Relaxed structures from a DFT study of B on O's site in HfZrO4 (P-1)

They can include metastable forms and reference structures, such as a clean host or a free molecule. Learned potentials proposed many of the starting structures, and made any amorphous part.

A periodic cell (BHf24O95Zr24, charge +5), relaxed in r2SCAN:
144
Lattice="4.2063 -10.4216 -5.2528 -4.2767 -10.3946 5.2606 -6.9153 -0.0147 -10.4522" pbc="T T T"
Zr -3.616 -10.661 -14.188
O -2.182 -9.136 -13.105
O -4.283 -11.287 -12.278
O -4.314 -6.072 -12.248
Zr -0.95 -10.322 -11.87
Hf -3.181 -12.843 -11.548
Hf -3.138 -7.593 -11.543
O -4.878 -13.911 -11.27
O -4.816 -8.697 -11.259
O -6.744 -16.907 -10.564
O -6.713 -11.693 -10.552
O -1.61 -11.73 -10.55
O -6.687 -6.486 -10.551
O -6.708 -1.261 -10.586
O -2.066 -9.162 -10.372
O -3.925 -12.171 -9.657
O -3.887 -6.925 -9.687
Hf -5.797 -18.281 -9.412
Hf -5.623 -13.244 -9.385
Hf -5.58 -8.022 -9.37
Hf -0.5 -8.024 -9.401
Hf -5.675 -2.842 -9.351
Zr -2.728 -15.873 -8.945
Zr -7.925 -15.808 -8.923
Zr -2.726 -10.656 -8.919
Zr -7.825 -10.577 -8.936
Zr -7.835 -5.469 -8.911
Zr -2.684 -5.428 -8.933
O -4.469 -14.815 -8.699
O 0.628 -9.559 -8.716
O -4.458 -9.549 -8.636
O -4.367 -4.2 -8.642
O -6.341 -16.982 -7.95
O -1.14 -11.805 -7.954
O -1.113 -6.572 -7.979
O -6.345 -11.786 -7.934
O -6.223 -6.575 -7.926
O -6.186 -1.377 -7.944
O -6.725 -14.295 -7.732
O -1.651 -14.318 -7.746
O -6.768 -9.074 -7.664
O -1.635 -9.069 -7.739
O -6.738 -3.871 -7.726
O -3.463 -16.557 -7.067
O 1.703 -11.281 -7.07
O -3.43 -6.088 -7.055
O -3.449 -11.328 -7.025
O -8.601 -6.257 -6.991
Zr -5.131 -15.444 -6.754
O -8.564 -11.23 -6.817
Zr -0.054 -10.202 -6.757
Zr -5.117 -10.199 -6.73
Zr -5.121 -4.959 -6.748
Hf -2.281 -18.039 -6.307
Hf -7.274 -12.956 -6.347
Hf -2.232 -12.828 -6.322
Hf -7.253 -7.589 -6.296
Hf -2.231 -7.593 -6.332
O -4 -19.154 -6.108
O 1.125 -8.668 -6.057
O -3.967 -13.918 -6.043
O -3.958 -8.668 -6.031
O -3.951 -3.466 -6.021
O -9.06 -13.8 -5.938
B -8.587 -10.719 -5.544
O -8.966 -9.411 -5.397
O -5.842 -16.901 -5.34
O -0.711 -16.911 -5.349
O -5.825 -11.75 -5.297
O -0.677 -11.702 -5.344
O -5.824 -6.496 -5.332
O -0.673 -6.473 -5.347
O -6.308 -14.333 -5.118
O -1.169 -14.348 -5.123
O -6.23 -9.167 -5.067
O -1.167 -9.133 -5.11
O -6.271 -3.948 -5.105
O -1.154 -3.902 -5.126
O -8.3 -11.599 -4.524
O 2.106 -6.908 -4.461
O -3.053 -1.703 -4.497
O -3.048 -17.373 -4.449
O -2.996 -12.158 -4.431
O 2.124 -12.158 -4.433
O -8.164 -7.123 -4.42
O -2.984 -6.921 -4.439
Hf -4.656 -13.279 -4.149
Hf 0.394 -13.237 -4.135
Hf -4.641 -8.004 -4.121
Hf 0.396 -8.015 -4.14
Hf -4.718 -2.853 -4.111
Zr -1.837 -15.842 -3.726
Zr -1.794 -10.642 -3.711
Zr -1.787 -5.415 -3.704
Zr -6.586 -10.647 -3.592
O -3.558 -14.761 -3.42
O 1.592 -14.744 -3.411
O -3.545 -9.545 -3.393
O 1.648 -9.483 -3.429
O -3.514 -4.312 -3.408
O -0.268 -16.958 -2.725
O -5.245 -11.81 -2.687
O -0.204 -11.76 -2.729
O -5.353 -6.59 -2.716
O -0.194 -6.529 -2.72
O -0.899 -19.408 -2.569
O -5.869 -14.248 -2.491
O -0.736 -14.25 -2.502
O -5.829 -9.09 -2.46
O -0.689 -9.044 -2.495
O -0.695 -3.818 -2.497
O -7.68 -11.265 -1.937
O -2.586 -16.452 -1.81
O -2.498 -11.291 -1.778
O -2.533 -6.112 -1.813
Zr -4.298 -15.37 -1.49
Zr 0.834 -15.395 -1.547
Zr 0.877 -10.188 -1.526
Zr -4.25 -5.003 -1.509
Zr 0.884 -4.955 -1.507
Zr -4.171 -10.184 -1.434
Hf -1.495 -17.957 -1.1
Hf -6.507 -12.826 -1.052
Hf -1.35 -12.798 -1.07
Hf -1.324 -7.567 -1.086
Hf -1.398 -2.402 -1.086
O -3.078 -13.86 -0.752
O -3.059 -3.484 -0.777
O -2.994 -8.713 -0.711
O -4.967 -11.678 -0.097
O -0.351 -19.462 0.022
O -0.287 -14.332 0.115
O -5.367 -9.117 0.121
O -0.236 -9.122 0.14
O -0.228 -3.915 0.131
O -2.117 -6.901 0.786
O -2.149 -12.045 0.876
Hf -3.849 -13.188 1.096
Hf -3.83 -7.96 1.097
Zr -6.16 -10.603 1.472
O -2.654 -14.648 1.872
O -2.627 -9.387 2.032
O -4.513 -11.7 2.494
Zr -3.729 -10.159 3.608

A periodic cell (BHf12O47Zr12, charge +5), relaxed in r2SCAN:
72
Lattice="-6.0065 5.1987 -5.2178 -6.0416 -5.2094 -5.2139 -3.3502 0.0228 10.493" pbc="T T T"
O -8.573 -0.733 -7.119
Zr -10.384 0.041 -6.67
O -9.192 1.93 -6.48
Hf -7.471 -2.364 -6.387
O -10.975 -1.321 -5.293
O -6.411 -3.964 -5.218
O -11.318 1.27 -5.143
O -6.195 1.287 -5.118
O -8.133 -1.752 -4.489
O -8.078 3.415 -4.54
Hf -5.044 -2.769 -4.284
Hf -9.842 -2.838 -4.12
Hf -9.848 2.456 -4.15
Zr -12.062 -0.231 -3.687
Zr -6.98 -0.188 -3.732
O -8.685 0.884 -3.557
O -10.468 -1.368 -2.724
O -5.358 -1.377 -2.74
O -5.29 3.839 -2.698
O -5.681 -3.933 -2.634
O -10.948 1.353 -2.526
O -5.831 1.353 -2.513
B -3.155 -2.346 -2.299
O -2.624 -1.097 -1.913
O -7.642 -0.879 -1.838
O -12.744 -0.843 -1.76
O -7.657 4.285 -1.843
Zr -9.359 0.192 -1.55
Zr -14.45 0.248 -1.482
Zr -4.354 0.265 -1.517
Hf -6.468 -2.393 -1.091
Hf -6.526 2.782 -1.069
O -3.103 1.748 -0.902
O -8.126 -3.519 -0.805
O -8.232 1.744 -0.801
O -9.967 -1.281 -0.107
O -4.881 -1.259 -0.128
O -10.516 1.246 0.108
O -5.397 1.28 0.118
O -7.174 -1.733 0.777
O -7.282 3.512 0.795
O -12.309 -1.653 0.87
Hf -8.868 -2.799 1.064
Hf -8.934 2.391 1.108
Zr -0.937 -0.26 1.502
Zr -10.961 -0.247 1.509
Zr -6.017 -0.202 1.535
O -7.746 0.868 1.818
O -2.627 0.865 1.787
O -7.736 -4.269 1.875
O -9.559 -1.359 2.506
O -4.423 -1.381 2.503
O -9.544 3.894 2.599
O -10.106 -3.841 2.713
O -4.922 1.346 2.74
O -10.013 1.368 2.758
O -6.722 -0.922 3.536
Zr -8.389 0.234 3.732
Zr -3.358 0.215 3.703
Hf -5.538 -2.497 4.075
Hf -5.535 2.839 4.135
Hf -10.392 2.804 4.262
O -7.258 1.792 4.455
O -7.287 -3.443 4.603
O -9.2 -1.245 5.109
O -4.248 -1.304 5.221
O -9.012 3.963 5.206
O -4.42 1.312 5.329
Hf -7.937 2.408 6.371
Zr -5.018 -0.048 6.793
O -6.47 -2.664 6.883
O -6.863 0.769 6.995

A periodic cell (BHf24O95Zr24, charge +5), relaxed in r2SCAN:
144
Lattice="4.2063 -10.4216 -5.2528 -4.2767 -10.3946 5.2606 -6.9153 -0.0147 -10.4522" pbc="T T T"
Zr -3.663 -10.692 -14.188
O -2.334 -9.139 -13.082
O -4.311 -6.071 -12.251
O -4.303 -11.294 -12.25
Zr -1.037 -10.373 -11.925
Hf -3.211 -12.847 -11.538
Hf -3.164 -7.592 -11.547
O -4.897 -13.894 -11.26
O -4.821 -8.702 -11.28
O -6.792 -16.9 -10.581
O -6.707 -11.724 -10.559
O -6.68 -6.489 -10.557
O -6.688 -1.291 -10.556
O -1.627 -11.717 -10.549
O -1.971 -9.141 -10.38
O -3.871 -6.957 -9.676
O -3.903 -12.209 -9.615
Hf -5.992 -18.387 -9.488
Hf -5.644 -13.235 -9.372
Hf -5.599 -8.028 -9.392
Hf -0.519 -7.957 -9.354
Hf -5.592 -2.805 -9.378
Zr -7.949 -15.8 -8.926
Zr -2.625 -15.682 -8.893
Zr -7.838 -10.656 -8.945
Zr -2.724 -10.642 -8.921
Zr -7.809 -5.421 -8.908
Zr -2.723 -5.411 -8.933
O -4.077 -18.34 -8.797
O 0.658 -9.517 -8.798
O -4.483 -14.887 -8.706
O -4.432 -9.544 -8.662
O -4.437 -4.311 -8.643
O -1.132 -11.795 -7.962
O -1.137 -6.566 -7.97
O -6.325 -16.982 -7.943
O -6.264 -11.767 -7.942
O -6.234 -6.581 -7.927
O -6.197 -1.358 -7.924
O -1.658 -14.293 -7.738
O -6.773 -14.236 -7.717
O -6.739 -9.066 -7.746
O -1.629 -9.047 -7.746
O -6.742 -3.854 -7.703
B -4.1 -17.982 -7.491
O -3.592 -16.731 -7.124
O 1.684 -11.279 -7.076
O -8.576 -11.272 -7.02
O -3.421 -11.284 -7.008
O -3.45 -6.073 -7.02
O -8.557 -6.141 -6.894
Zr -5.137 -10.203 -6.755
Zr -0.059 -10.199 -6.782
Zr -5.302 -15.334 -6.725
Zr -5.161 -4.981 -6.744
O -4.123 -18.891 -6.452
Hf -7.358 -7.701 -6.39
Hf -7.424 -12.752 -6.292
Hf -2.255 -12.801 -6.294
Hf -2.269 -7.594 -6.306
O -3.968 -13.957 -6.061
O 1.101 -8.661 -6.094
O -3.975 -3.413 -6.068
O -9.104 -13.853 -5.977
O -4.018 -8.63 -6.025
O -9.105 -8.679 -5.852
O -5.841 -16.864 -5.334
O -5.792 -11.706 -5.322
O -0.692 -11.683 -5.348
O -0.705 -6.468 -5.342
O -6.084 -6.513 -5.221
O -6.337 -14.308 -5.103
O -1.17 -14.337 -5.13
O -6.308 -9.161 -5.113
O -1.185 -9.124 -5.127
O -6.239 -3.914 -5.095
O -1.178 -3.887 -5.137
O -3.022 -17.372 -4.518
O 2.136 -6.968 -4.455
O -3.005 -1.689 -4.481
O -3.018 -12.169 -4.432
O 2.111 -12.174 -4.437
O -8.186 -11.976 -4.399
O -3.047 -6.908 -4.415
Hf 0.392 -8.02 -4.151
Hf -4.712 -13.261 -4.143
Hf 0.389 -13.231 -4.138
Hf -4.709 -8.018 -4.118
Hf -4.656 -2.791 -4.135
Zr -1.839 -15.81 -3.697
Zr -6.773 -10.665 -3.717
Zr -1.808 -10.632 -3.725
Zr -1.787 -5.414 -3.712
O -3.584 -14.761 -3.432
O 1.57 -14.758 -3.424
O -3.562 -9.546 -3.442
O 1.583 -9.531 -3.449
O -3.536 -4.309 -3.421
O -0.275 -16.965 -2.716
O -5.363 -11.776 -2.724
O -0.225 -11.769 -2.731
O -0.209 -6.553 -2.733
O -5.362 -6.531 -2.636
O -0.755 -19.458 -2.518
O -0.756 -14.264 -2.511
O -5.884 -14.24 -2.487
O -0.726 -9.052 -2.509
O -5.815 -9.049 -2.463
O -0.719 -3.831 -2.504
O -7.71 -11.124 -1.851
O -2.612 -16.492 -1.829
O -2.523 -11.287 -1.804
O -2.498 -6.066 -1.779
Zr -4.316 -15.363 -1.492
Zr 0.834 -15.395 -1.537
Zr -4.195 -10.193 -1.492
Zr 0.846 -10.196 -1.529
Zr 0.86 -4.964 -1.506
Zr -4.175 -4.947 -1.489
Hf -1.488 -18.005 -1.147
Hf -6.518 -12.774 -1.073
Hf -1.373 -12.809 -1.082
Hf -1.328 -7.588 -1.083
Hf -1.338 -2.374 -1.095
Hf -6.188 -7.605 -0.95
O -3.104 -13.871 -0.792
O -3.069 -8.642 -0.775
O -3.05 -3.431 -0.789
O -4.954 -11.653 -0.102
O -4.818 -6.439 -0.045
O -0.428 -19.58 0.057
O -0.295 -14.339 0.114
O -0.241 -9.134 0.098
O -0.243 -3.916 0.126
O -5.357 -9.096 0.151
O -2.144 -12.119 0.8
O -2.053 -6.942 0.854
Hf -3.866 -13.186 1.095
Hf -3.75 -7.992 1.167
Zr -6.073 -10.595 1.551
O -2.705 -14.7 1.825
O -2.609 -9.484 1.872
O -4.476 -11.73 2.525
Zr -3.402 -10.199 3.718

A periodic cell (BHf12O47Zr12, charge +5), relaxed in r2SCAN:
72
Lattice="-6.0065 5.1987 -5.2178 -6.0416 -5.2094 -5.2139 -3.3502 0.0228 10.493" pbc="T T T"
O -8.526 -0.759 -7.085
Zr -10.302 0.193 -6.63
Hf -7.397 -2.349 -6.358
Hf -7.45 2.747 -6.359
O -9.124 1.785 -6.13
O -10.964 -1.27 -5.35
O -6.298 1.305 -5.169
O -11.349 1.319 -5.045
O -8.152 -1.678 -4.503
O -7.98 3.509 -4.51
Hf -9.856 -2.768 -4.142
Hf -4.814 -2.655 -4.067
Hf -9.794 2.453 -4.127
Zr -7.008 -0.208 -3.703
Zr -12.053 -0.143 -3.647
O -8.649 0.95 -3.411
O -5.018 4.006 -2.936
O -10.508 -1.3 -2.727
O -5.389 -1.294 -2.681
O -5.753 -3.819 -2.491
O -10.929 1.432 -2.454
O -5.827 1.432 -2.485
O -2.529 -0.896 -1.872
O -7.499 4.334 -1.869
O -7.724 -0.929 -1.845
O -12.784 -0.776 -1.721
Zr -9.389 0.216 -1.507
Zr -4.233 0.233 -1.48
Hf -6.472 -2.342 -1.036
Hf -6.521 2.775 -0.994
O -3.029 1.748 -0.83
O -8.097 -3.538 -0.676
O -8.179 1.725 -0.726
O -10.119 -1.267 -0.064
O -4.883 -1.251 -0.08
O -10.489 1.323 0.125
O -5.364 1.309 0.137
O -7.274 -1.612 0.757
O -7.253 3.574 0.846
O -12.532 -1.62 0.875
Hf -8.948 -2.774 1.101
B -13.653 -0.681 1.101
Hf -8.889 2.393 1.137
O -13.112 0.646 1.273
Zr -6.019 -0.2 1.536
Zr -11.037 -0.149 1.538
Zr -0.937 -0.121 1.521
O -2.557 1.002 1.827
O -7.712 0.934 1.876
O -7.656 -4.05 2.068
O -9.57 -1.337 2.53
O -4.345 -1.284 2.52
O -9.553 3.868 2.601
O -10.163 -3.851 2.664
O -10.075 1.364 2.71
O -4.889 1.402 2.739
O -6.755 -0.99 3.428
Zr -8.619 -5.022 3.586
Zr -8.445 0.208 3.722
Zr -3.301 0.308 3.726
Hf -5.36 -2.279 4.124
Hf -5.586 2.832 4.109
O -7.257 1.704 4.481
O -9.439 -3.786 5.21
O -9.125 -1.232 5.182
O -3.965 -1.214 5.153
O -4.486 1.33 5.322
O -8.718 4.174 5.342
O -6.365 -1.905 5.948
Hf -8.097 2.173 6.346
Zr -5.171 -0.199 6.732
O -6.911 0.778 7.017

A periodic cell (BHf12O47Zr12, charge +5), relaxed in HSE06:
72
Lattice="-6.0065 5.1987 -5.2178 -6.0416 -5.2094 -5.2139 -3.3502 0.0228 10.493" pbc="T T T"
O -8.612 -1.081 -7.284
Zr -10.286 0.074 -6.742
Hf -7.37 -2.453 -6.279
Hf -7.424 2.794 -6.307
O -9.06 1.593 -6.112
O -10.953 -1.297 -5.342
O -6.242 -3.959 -5.133
O -11.368 1.23 -5.136
O -6.276 1.196 -5.109
O -8.201 -1.669 -4.507
O -8.117 3.452 -4.439
Hf -9.82 2.389 -4.15
Hf -9.841 -2.853 -4.128
Hf -4.901 2.285 -4.084
Zr -6.982 -0.286 -3.673
Zr -11.986 -0.11 -3.737
O -8.661 0.869 -3.356
O -5.398 -1.368 -2.698
O -5.342 3.787 -2.719
O -10.621 -1.328 -2.647
O -5.667 -3.913 -2.524
O -5.9 1.295 -2.468
O -10.962 1.387 -2.539
O -7.763 -0.986 -1.802
O -2.56 -0.908 -1.841
O -7.62 4.277 -1.776
Zr -9.399 0.185 -1.547
Zr -4.251 0.202 -1.501
Zr -14.651 0.144 -1.434
Hf -6.468 -2.419 -1.063
Hf -6.499 2.751 -1.043
O -12.616 -0.613 -0.868
O -8.142 -3.563 -0.672
O -3.033 1.648 -0.738
O -8.317 1.704 -0.669
O -4.912 -1.299 -0.112
B -12.404 0.617 -0.105
O -10.918 1.056 -0.018
O -10.147 -1.388 0.128
O -5.384 1.253 0.13
O -7.196 -1.766 0.864
O -7.124 3.451 0.977
Hf -8.877 -2.887 1.173
Hf -8.805 2.482 1.188
O -12.83 0.57 1.323
Zr -6.029 -0.225 1.525
Zr -0.908 -0.239 1.535
Zr -10.86 -0.198 1.758
O -7.738 0.877 1.918
O -2.531 0.942 1.883
O -7.731 -4.45 1.976
O -4.421 -1.319 2.497
O -9.566 3.877 2.595
O -9.444 -1.367 2.678
O -10.024 1.346 2.741
O -4.876 1.345 2.731
O -10.08 -3.867 2.767
O -6.691 -0.807 3.513
Zr -3.288 0.203 3.725
Zr -8.373 0.228 3.82
Hf -5.479 -2.278 4.105
Hf -5.453 2.697 4.153
O -7.19 -3.53 4.471
O -7.247 1.896 4.577
O -9.123 -1.314 5.214
O -3.978 -1.313 5.175
O -9.179 3.894 5.189
O -4.483 1.253 5.35
O -6.321 -1.748 6.071
Hf -8.076 -2.734 6.374
Zr -5.192 -0.21 6.785
O -6.861 0.99 7.089

A periodic cell (BHf12O47Zr12, charge +4, net moment 1 μB), relaxed in HSE06:
72
Lattice="-6.0065 5.1987 -5.2178 -6.0416 -5.2094 -5.2139 -3.3502 0.0228 10.493" pbc="T T T"
O -8.585 -0.981 -7.15
Zr -10.296 0.085 -6.709
Hf -7.386 -2.446 -6.267
Hf -7.402 2.765 -6.302
O -9.083 1.632 -6.096
O -10.958 -1.299 -5.316
O -6.253 -3.957 -5.126
O -11.377 1.222 -5.118
O -6.249 1.217 -5.11
O -8.172 -1.702 -4.447
O -8.105 3.445 -4.427
Hf -9.846 -2.852 -4.097
Hf -4.78 2.325 -4.103
Hf -9.815 2.389 -4.146
Zr -6.956 -0.257 -3.675
Zr -11.997 -0.127 -3.712
O -8.656 0.859 -3.374
O -5.382 -1.364 -2.701
O -5.318 3.803 -2.709
O -10.619 -1.332 -2.635
O -5.67 -3.9 -2.518
O -5.864 1.313 -2.464
O -10.957 1.392 -2.539
O -7.722 -0.951 -1.786
O -2.537 -0.91 -1.82
O -7.613 4.279 -1.77
Zr -9.397 0.172 -1.541
Zr -4.242 0.197 -1.499
Zr -14.668 0.147 -1.439
Hf -6.462 -2.412 -1.062
O -12.619 -0.565 -0.953
Hf -6.491 2.749 -1.042
O -8.135 -3.552 -0.691
O -8.321 1.713 -0.686
O -3.053 1.673 -0.744
O -4.906 -1.295 -0.108
B -12.424 0.639 -0.138
O -10.936 1.056 -0.029
O -10.027 -1.339 0.056
O -5.386 1.253 0.147
O -7.173 -1.788 0.876
O -7.141 3.438 0.983
Hf -8.875 -2.889 1.168
Hf -8.827 2.449 1.186
O -12.864 0.582 1.286
Zr -0.897 -0.252 1.539
Zr -6.03 -0.22 1.538
Zr -10.931 -0.302 1.69
O -7.759 0.847 1.881
O -2.543 0.919 1.875
O -7.749 -4.454 1.958
O -4.42 -1.316 2.504
O -9.483 -1.403 2.649
O -9.556 3.854 2.598
O -10.064 1.314 2.72
O -10.093 -3.881 2.78
O -4.883 1.349 2.766
O -6.715 -0.815 3.505
Zr -3.295 0.214 3.729
Zr -8.422 0.23 3.794
Hf -5.489 -2.271 4.098
Hf -5.485 2.728 4.235
O -7.211 -3.504 4.447
O -7.287 1.867 4.487
O -9.131 -1.306 5.204
O -3.985 -1.316 5.174
O -9.167 3.905 5.19
O -4.46 1.249 5.371
O -6.318 -1.763 6.073
Hf -8.082 -2.735 6.37
Zr -5.182 -0.228 6.793
O -6.867 0.912 7.073

A periodic cell (BHf12O47Zr12, charge +3), relaxed in HSE06:
72
Lattice="-6.0065 5.1987 -5.2178 -6.0416 -5.2094 -5.2139 -3.3502 0.0228 10.493" pbc="T T T"
O -8.539 -0.84 -7.054
Zr -10.284 0.125 -6.755
O -9.118 1.933 -6.704
Hf -7.405 -2.407 -6.304
Hf -7.261 2.933 -6.267
O -10.954 -1.277 -5.319
O -6.293 1.262 -5.191
O -6.326 -3.948 -5.123
O -11.234 1.286 -5.127
O -8.108 -1.743 -4.419
O -8.118 3.403 -4.437
Hf -9.845 -2.811 -4.122
Hf -4.858 -2.801 -4.114
Hf -9.881 2.468 -4.032
Zr -12.049 -0.227 -3.681
Zr -6.955 -0.198 -3.692
O -8.683 0.871 -3.486
O -10.486 -1.347 -2.717
O -5.368 -1.346 -2.686
O -5.315 3.875 -2.713
O -5.765 -3.894 -2.552
O -10.956 1.367 -2.476
O -5.813 1.355 -2.519
O -12.755 -0.853 -1.758
O -7.657 -0.881 -1.798
O -7.678 4.293 -1.82
O -2.385 -0.663 -1.662
Zr -14.461 0.236 -1.452
Zr -9.366 0.18 -1.52
Zr -4.236 0.21 -1.502
Hf -6.445 -2.377 -1.055
Hf -6.467 2.804 -1.081
O -3.129 1.815 -0.855
O -8.198 1.732 -0.792
O -8.126 -3.526 -0.749
O -10.007 -1.325 -0.105
O -4.876 -1.256 -0.07
O -10.486 1.194 0.08
O -5.404 1.259 0.147
O -7.187 -1.706 0.839
O -7.235 3.5 0.811
O -12.373 -1.73 0.868
Hf -8.903 -2.822 1.112
Hf -8.939 2.418 1.065
Zr -11.097 -0.326 1.502
Zr -0.94 -0.229 1.528
Zr -6.055 -0.173 1.566
O -2.643 0.869 1.823
O -7.699 -4.268 1.906
O -7.878 0.861 1.913
B -11.994 1.821 2.387
O -9.572 -1.318 2.561
O -4.505 -1.338 2.555
O -10.473 1.511 2.583
O -9.49 3.87 2.595
O -10.053 -3.841 2.75
O -4.947 1.341 2.763
O -6.753 -0.886 3.629
Zr -3.361 0.232 3.743
Zr -8.417 0.172 3.803
Hf -5.555 -2.498 4.186
Hf -5.573 2.808 4.157
O -7.311 1.758 4.459
O -7.278 -3.479 4.624
O -9.127 -1.285 5.211
O -4.147 -1.292 5.201
O -9.09 3.976 5.219
O -4.439 1.266 5.379
Hf -8.041 2.377 6.355
O -6.181 -2.197 6.69
Zr -5.084 -0.151 6.876
O -6.891 0.753 6.992

A periodic cell (BHf12O47Zr12, charge +2, net moment 1 μB), relaxed in HSE06:
72
Lattice="-6.0065 5.1987 -5.2178 -6.0416 -5.2094 -5.2139 -3.3502 0.0228 10.493" pbc="T T T"
O -11.041 -1.093 -8.203
O -8.483 -0.812 -6.999
Zr -10.226 0.221 -6.594
Hf -7.363 -2.401 -6.306
Hf -7.381 2.854 -6.326
O -9.083 1.761 -6.04
O -10.956 -1.282 -5.334
O -6.356 -3.896 -5.128
O -6.258 1.222 -5.113
O -11.376 1.288 -5.034
O -8.129 -1.707 -4.414
O -8.09 3.493 -4.412
Hf -9.827 -2.817 -4.116
Hf -9.812 2.422 -4.085
Zr -6.958 -0.241 -3.683
Zr -12.06 -0.193 -3.643
O -8.642 0.899 -3.367
O -10.471 -1.337 -2.692
O -5.363 -1.288 -2.716
O -5.677 -3.809 -2.474
O -5.804 1.494 -2.49
O -10.945 1.356 -2.424
O -12.781 -0.881 -1.762
O -7.67 -0.873 -1.771
O -2.531 -0.821 -1.796
O -7.481 4.335 -1.832
Zr -9.386 0.214 -1.48
Zr -4.243 0.247 -1.512
Zr -14.485 0.23 -1.427
Hf -6.442 -2.361 -1.054
Hf -6.532 2.763 -0.957
O -8.155 -3.494 -0.754
O -3.073 1.768 -0.804
O -8.212 1.723 -0.72
O -4.893 -1.249 -0.091
O -10.097 -1.284 -0.028
O -10.502 1.276 0.191
O -5.375 1.267 0.157
O -7.214 -1.707 0.844
O -12.581 -1.359 0.851
O -7.218 3.483 0.874
Hf -8.914 -2.836 1.133
Hf -8.943 2.423 1.172
B -13.435 -0.328 1.422
Zr -0.898 -0.175 1.465
Zr -10.986 -0.164 1.638
Zr -6.029 -0.216 1.568
O -2.583 0.902 1.834
O -7.755 -4.323 1.876
O -7.747 0.896 1.891
O -4.429 -1.324 2.535
O -9.589 3.885 2.544
O -9.534 -1.336 2.567
O -10.074 -3.841 2.763
O -10.062 1.366 2.784
O -4.884 1.37 2.764
O -6.719 -0.832 3.512
Zr -3.3 0.228 3.733
Zr -8.433 0.22 3.778
Hf -5.528 2.825 4.117
Hf -5.568 -2.383 4.199
O -7.327 -3.4 4.447
O -7.244 1.758 4.51
O -3.993 -1.243 5.147
O -9.18 3.906 5.113
O -9.116 -1.287 5.188
O -4.473 1.305 5.365
O -6.278 -1.838 6.178
Hf -8.085 -2.799 6.327
Hf -8.104 2.321 6.309
Zr -5.131 -0.189 6.785
O -6.849 0.93 7.058

A periodic cell (BHf12O47Zr12, charge +1), relaxed in HSE06:
72
Lattice="-6.0065 5.1987 -5.2178 -6.0416 -5.2094 -5.2139 -3.3502 0.0228 10.493" pbc="T T T"
O -11.034 -1.091 -8.182
O -8.485 -0.807 -6.992
Zr -10.223 0.202 -6.594
Hf -7.357 -2.397 -6.324
Hf -7.398 2.85 -6.336
O -9.088 1.754 -6.022
O -10.968 -1.294 -5.324
O -6.428 -3.855 -5.152
O -6.249 1.215 -5.102
O -11.377 1.292 -5.022
O -8.142 -1.69 -4.422
O -8.087 3.503 -4.416
Hf -9.816 -2.827 -4.112
Hf -9.791 2.422 -4.078
Zr -6.936 -0.262 -3.685
Zr -12.063 -0.193 -3.638
O -8.627 0.898 -3.359
O -10.468 -1.339 -2.689
O -5.362 -1.313 -2.711
O -5.697 -3.831 -2.463
O -5.798 1.493 -2.485
O -10.937 1.352 -2.417
O -12.781 -0.888 -1.763
O -7.669 -0.886 -1.767
O -2.542 -0.823 -1.803
O -7.482 4.326 -1.836
Zr -9.38 0.212 -1.481
Zr -4.248 0.248 -1.518
Zr -14.475 0.22 -1.368
Hf -6.43 -2.368 -1.051
Hf -6.528 2.768 -0.959
O -3.086 1.775 -0.81
O -8.148 -3.501 -0.74
O -8.207 1.714 -0.71
O -4.891 -1.25 -0.088
O -10.099 -1.288 -0.032
O -10.506 1.278 0.194
O -5.376 1.26 0.162
O -7.215 -1.706 0.849
O -12.605 -1.309 0.824
O -7.226 3.484 0.874
Hf -8.914 -2.847 1.149
Hf -8.95 2.417 1.179
B -13.519 -0.219 1.365
Zr -0.812 -0.162 1.453
Zr -11.027 -0.165 1.639
Zr -6.029 -0.216 1.572
O -2.56 0.911 1.837
O -7.748 -4.323 1.89
O -7.743 0.901 1.896
O -4.429 -1.324 2.534
O -9.591 3.883 2.542
O -9.54 -1.337 2.56
O -10.073 -3.847 2.761
O -10.064 1.362 2.791
O -4.88 1.37 2.765
O -6.715 -0.818 3.514
Zr -3.277 0.23 3.712
Zr -8.446 0.216 3.787
Hf -5.525 2.826 4.122
Hf -5.561 -2.372 4.197
O -7.328 -3.368 4.408
O -7.242 1.758 4.519
O -3.98 -1.239 5.141
O -9.202 3.859 5.097
O -9.122 -1.284 5.177
O -4.471 1.306 5.369
O -6.272 -1.833 6.16
Hf -8.062 -2.898 6.31
Hf -8.096 2.347 6.317
Zr -5.127 -0.196 6.785
O -6.841 0.94 7.058
